Relaxed structures: P-3m1 Sm2O2S(01-11) on R-3m LaCuO2(01-12)

3 cells of Sm2O2S(01-11) on 4 of LaCuO2(01-12), with [1-101] along [4-1-3-1]; the film is strained by +3.7% and +1.9% in the plane and −1.8% along its normal. The learned potential PET-MAD placed the film on the substrate, for up to three pairs of terminations. DFT then relaxed up to 6 Å on each side of the interface, with the rest of the substrate held and the rest of the film rigid, and the same atoms of each slab alone.

The interface (24 Cu, 24 La, 84 O, 18 S and 36 Sm atoms), relaxed in r2SCAN+rVV10:
186
Lattice="7.6638 6.0539 0 -7.6638 6.0539 0 0 0 48" pbc="T T F"
O -3.828 4.649 7.216
O 0.004 4.649 7.216
O 3.836 4.649 7.216
O 0.004 10.703 7.216
La -5.744 5.849 7.7
La -1.912 5.849 7.7
La 1.919 5.849 7.7
La 5.751 5.849 7.7
Cu 0.007 2.964 7.791
Cu -3.825 9.018 7.791
Cu 0.006 9.018 7.791
Cu 3.838 9.018 7.791
O 0.005 1.242 8.295
O -3.827 7.296 8.295
O 0.005 7.296 8.295
O 3.837 7.296 8.295
O -5.743 5.857 10.05
O -1.911 5.857 10.05
O 1.921 5.857 10.05
O 5.753 5.856 10.05
La 0 1.182 10.693
Cu -1.912 4.185 10.719
Cu 1.92 4.185 10.719
La -3.831 7.236 10.693
La 0 7.236 10.693
La 3.832 7.236 10.693
Cu -1.912 10.239 10.719
Cu 1.92 10.239 10.719
O -1.915 2.508 11.364
O 1.917 2.508 11.364
O -1.915 8.562 11.364
O 1.917 8.562 11.364
O 0 1.064 13.127
O -3.832 7.118 13.127
O 0 7.118 13.127
O 3.832 7.118 13.127
La -1.916 2.416 13.785
La 1.916 2.416 13.785
Cu -3.832 5.443 13.785
Cu 0 5.443 13.785
Cu 3.832 5.443 13.785
La -1.916 8.47 13.785
La 1.916 8.47 13.785
Cu 0 11.497 13.785
O -3.832 3.768 14.443
O 0 3.768 14.443
O 3.832 3.768 14.443
O 0 9.822 14.443
O -1.916 2.276 16.216
O 1.916 2.276 16.216
O -1.916 8.33 16.216
O 1.916 8.33 16.216
La -3.832 3.629 16.874
La 0 3.629 16.874
La 3.832 3.628 16.874
Cu -5.748 6.656 16.874
Cu -1.916 6.656 16.874
Cu 1.916 6.655 16.874
Cu 5.748 6.655 16.874
La 0 9.682 16.874
O -5.748 4.981 17.532
O -1.916 4.981 17.532
O 1.916 4.981 17.532
O 5.748 4.981 17.532
O -3.827 3.526 19.306
O -0.017 3.498 19.309
O 3.858 3.473 19.314
O -0.016 9.541 19.308
La -1.912 4.968 19.883
Cu 3.892 7.895 19.899
Cu -0.044 1.836 19.992
La -5.78 4.791 20.007
La 1.938 4.816 19.972
Cu -3.892 7.865 19.962
Cu 0.046 7.879 19.956
La 5.753 4.771 20.056
O 3.902 6.212 20.515
O -3.949 6.194 20.592
O 0.091 6.223 20.604
O -0.03 0.156 20.65
O -1.898 4.89 22.194
O 2.038 4.785 22.383
O -5.878 4.692 22.544
Cu -1.829 3.192 22.648
O 5.726 4.785 22.706
La 3.862 6.372 22.946
Cu 2.052 3.101 23.005
La -3.864 6.049 22.992
La 0.007 6.109 23.013
La 0.009 0.281 23.075
Cu -1.927 9.059 23.139
Cu 1.783 9.067 23.227
O -1.868 1.649 23.476
O -1.93 7.28 23.61
O -5.652 7.54 23.814
O 1.874 7.358 23.867
O -3.506 4.791 25.11
O 4.208 6.595 25.345
O -3.404 8.745 25.54
Sm -2.443 2.637 25.715
S -0.13 4.72 25.753
S -0.137 0.519 26.016
Sm 5.21 4.637 26.015
Sm -2.382 6.801 25.951
S -0.118 8.818 26.025
Sm 2.139 2.57 26.124
Sm 2.105 6.764 26.208
Sm -5.521 4.666 26.282
O 3.174 8.752 26.863
O 3.052 4.695 26.953
O -4.531 6.655 26.956
O -1.885 2.669 28.011
O 5.74 4.693 28.205
O -1.858 6.691 28.179
Sm -0.855 4.675 28.755
Sm 6.778 6.734 28.779
Sm -0.868 8.738 28.801
S 1.361 2.661 28.932
S 1.383 6.731 28.966
S 1.415 10.739 28.984
Sm 3.686 8.708 29.134
Sm 3.607 4.672 29.163
Sm -3.996 6.687 29.183
O -2.942 4.635 29.816
O 4.691 6.719 29.827
O -2.986 8.693 29.84
O -0.383 0.681 31.05
O -0.383 4.717 31.05
O -0.383 8.753 31.05
Sm 0.637 2.806 31.727
Sm 0.637 6.842 31.727
Sm 0.637 10.878 31.727
S 2.934 4.698 31.918
S -4.73 6.716 31.918
S 2.934 8.734 31.918
Sm -2.429 4.568 32.109
Sm 5.234 6.586 32.109
Sm -2.429 8.604 32.109
O -1.412 2.659 32.787
O -1.412 6.695 32.787
O -1.412 10.731 32.787
O 1.157 2.699 34.01
O 1.157 6.735 34.01
O 1.157 10.771 34.01
Sm 2.178 4.824 34.686
Sm -5.486 6.842 34.686
Sm 2.178 8.86 34.686
S -3.19 4.698 34.877
S 4.474 6.716 34.877
S -3.19 8.734 34.877
Sm -0.889 2.551 35.069
Sm -0.889 6.586 35.069
Sm -0.889 10.622 35.069
O 0.128 0.641 35.746
O 0.128 4.677 35.746
O 0.128 8.713 35.746
O 2.696 4.739 36.893
O -4.968 6.757 36.893
O 2.696 8.775 36.893
Sm -3.982 4.734 37.494
Sm 3.682 6.752 37.494
Sm -3.982 8.77 37.494
S -1.671 2.681 37.688
S -1.671 6.717 37.688
S -1.671 10.753 37.688
Sm 0.611 0.668 37.95
Sm 0.611 4.704 37.95
Sm 0.611 8.74 37.95
O 1.62 2.702 38.539
O 1.62 6.738 38.539
O 1.62 10.774 38.539
O -3.401 4.71 39.629
O 4.263 6.728 39.629
O -3.401 8.746 39.629
Sm -2.444 2.694 40.265
Sm 5.22 4.712 40.265
Sm -2.444 6.73 40.265
S -0.244 0.67 40.67
Sm 2.238 2.694 40.661
Sm -5.426 4.712 40.661
S -0.244 4.706 40.67
Sm 2.238 6.73 40.661
S -0.244 8.742 40.67
O 3.168 4.71 41.125
O -4.496 6.728 41.125
O 3.168 8.746 41.125

The strained slab of P-3m1 Sm2O2S(01-11) alone (36 O, 18 S and 36 Sm atoms), relaxed in r2SCAN+rVV10:
90
Lattice="7.6638 6.0539 0 -7.6638 6.0539 0 0 0 28.8" pbc="T T F"
O -3.523 4.703 6.38
O 4.141 6.721 6.38
O -3.523 8.739 6.38
S -0.138 0.666 6.9
Sm -2.536 2.685 6.888
S -0.138 4.702 6.9
Sm 5.128 4.703 6.888
Sm -2.536 6.721 6.888
S -0.138 8.739 6.9
Sm 2.063 2.685 7.291
Sm -5.6 4.703 7.291
Sm 2.063 6.721 7.291
O 3.051 4.703 7.974
O -4.612 6.721 7.974
O 3.051 8.739 7.974
O -1.947 2.68 9.101
O 5.717 4.698 9.101
O -1.947 6.716 9.101
Sm -0.914 4.71 9.743
Sm 6.75 6.728 9.743
Sm -0.914 8.746 9.743
S 1.341 2.69 9.984
S 1.341 6.726 9.984
S 1.342 10.762 9.984
Sm 3.621 4.687 10.185
Sm -4.043 6.705 10.185
Sm 3.621 8.723 10.185
O -3.006 4.68 10.824
O 4.657 6.698 10.824
O -3.006 8.716 10.824
O -0.432 0.699 12.052
O -0.432 4.735 12.052
O -0.432 8.771 12.052
Sm 0.588 2.824 12.728
Sm 0.588 6.86 12.728
Sm 0.588 10.896 12.728
S 2.884 4.717 12.919
S -4.779 6.735 12.919
S 2.884 8.753 12.919
Sm -2.479 4.587 13.111
Sm 5.185 6.605 13.111
Sm -2.479 8.623 13.111
O -1.462 2.677 13.788
O -1.462 6.713 13.788
O -1.462 10.749 13.788
O 1.108 2.717 15.011
O 1.108 6.753 15.011
O 1.108 10.789 15.011
Sm 2.128 4.842 15.688
Sm -5.536 6.86 15.688
Sm 2.128 8.878 15.688
S -3.239 4.717 15.879
S 4.425 6.735 15.879
S -3.239 8.753 15.879
Sm -0.938 2.569 16.071
Sm -0.938 6.605 16.071
Sm -0.938 10.641 16.071
O 0.079 0.659 16.748
O 0.079 4.695 16.748
O 0.079 8.731 16.748
O 2.646 4.758 17.894
O -5.018 6.776 17.894
O 2.646 8.794 17.894
Sm -4.031 4.752 18.496
Sm 3.632 6.77 18.496
Sm -4.031 8.788 18.496
S -1.721 2.699 18.689
S 5.943 4.717 18.689
S -1.721 6.735 18.689
Sm 0.561 0.687 18.951
Sm 0.561 4.723 18.951
Sm 0.561 8.759 18.951
O 1.57 2.721 19.54
O 1.57 6.757 19.54
O 1.57 10.793 19.54
O -3.45 4.729 20.63
O 4.213 6.747 20.63
O -3.45 8.765 20.63
Sm -2.493 2.713 21.267
Sm 5.17 4.731 21.267
Sm -2.493 6.749 21.267
S -0.294 0.688 21.671
Sm 2.188 2.713 21.662
Sm -5.475 4.731 21.662
S -0.294 4.724 21.671
Sm 2.188 6.749 21.662
S -0.294 8.76 21.671
O 3.118 4.729 22.127
O -4.545 6.747 22.127
O 3.118 8.765 22.127
